Relaxed point defects in BaNb7O9 (P4/mmm)

Each is one defect in a periodic cell, named by the atoms that it adds and removes. Nearby atoms may have rearranged, and its site needn't be the most stable one. Unless it was free, the lattice is the bulk crystal's, which may come from another functional.

One interstitial Mg atom (Ba5MgNb35O45), relaxed in r2SCAN with the lattice free:
86
Lattice="8.4293 -4.2147 0 4.2147 8.4293 0 0 0 12.4885" pbc="T T T"
O 6.318 -2.094 -0.001
Ba 0.005 0.001 -0.001
Ba 4.224 0.002 -0.001
Ba 8.433 0.006 -0.001
O 2.124 2.117 -0.001
O 6.327 2.109 -0.001
O 10.529 2.1 -0.001
Ba 4.22 4.212 -0.001
Ba 8.43 4.215 -0.001
O 6.335 6.311 -0.001
O 4.219 -2.106 2.007
O 8.434 -2.11 1.982
O 2.108 0.001 1.982
O 6.326 0.005 2.009
O 4.223 2.11 2.009
O 8.43 2.108 2.009
O 2.112 4.216 2.007
O 6.328 4.212 2.009
O 10.546 4.216 1.982
O 4.219 6.328 1.982
Nb 6.324 -2.099 2.097
Nb 2.119 2.111 2.097
Nb 6.327 2.109 2.103
Nb 10.534 2.106 2.097
Nb 6.329 6.316 2.097
Nb 8.432 -2.059 4.041
Nb 2.159 0.003 4.041
Nb 10.494 4.214 4.041
Nb 4.221 6.276 4.041
Nb 4.219 -2.106 4.089
Nb 6.325 -0.001 4.095
Nb 4.217 2.11 4.095
Nb 8.436 2.107 4.095
Nb 2.112 4.216 4.089
Nb 6.328 4.218 4.095
O 0.005 0.001 4.245
O 4.224 0.002 4.182
O 8.433 0.006 4.182
O 4.22 4.211 4.182
O 8.43 4.215 4.182
O 8.438 -2.202 6.244
O 4.219 -2.106 6.244
Nb 6.284 -2.048 6.244
Mg 0.005 0.001 6.244
O 2.016 -0.003 6.244
O 6.336 0.013 6.244
O 4.231 2.1 6.244
Nb 6.327 2.109 6.244
O 8.423 2.118 6.244
Nb 10.483 2.066 6.244
Nb 2.17 2.151 6.244
O 2.112 4.216 6.244
O 6.318 4.205 6.244
O 10.637 4.22 6.244
Nb 6.369 6.265 6.244
O 4.215 6.419 6.244
O 0.005 0.001 8.242
O 4.224 0.002 8.305
O 8.433 0.006 8.305
O 4.22 4.211 8.305
O 8.43 4.215 8.305
Nb 4.219 -2.106 8.398
Nb 8.432 -2.059 8.446
Nb 2.159 0.003 8.446
Nb 6.325 -0.001 8.392
Nb 4.217 2.11 8.392
Nb 8.436 2.107 8.392
Nb 2.112 4.216 8.398
Nb 6.328 4.218 8.392
Nb 10.494 4.214 8.446
Nb 4.221 6.276 8.446
Nb 6.324 -2.099 10.39
Nb 2.119 2.111 10.39
Nb 6.327 2.109 10.384
Nb 10.534 2.106 10.39
Nb 6.329 6.316 10.39
O 4.219 -2.106 10.48
O 8.434 -2.11 10.505
O 2.108 0.001 10.505
O 6.326 0.005 10.478
O 4.223 2.11 10.478
O 8.43 2.108 10.478
O 2.112 4.216 10.48
O 6.328 4.212 10.478
O 10.546 4.216 10.505
O 4.219 6.328 10.505
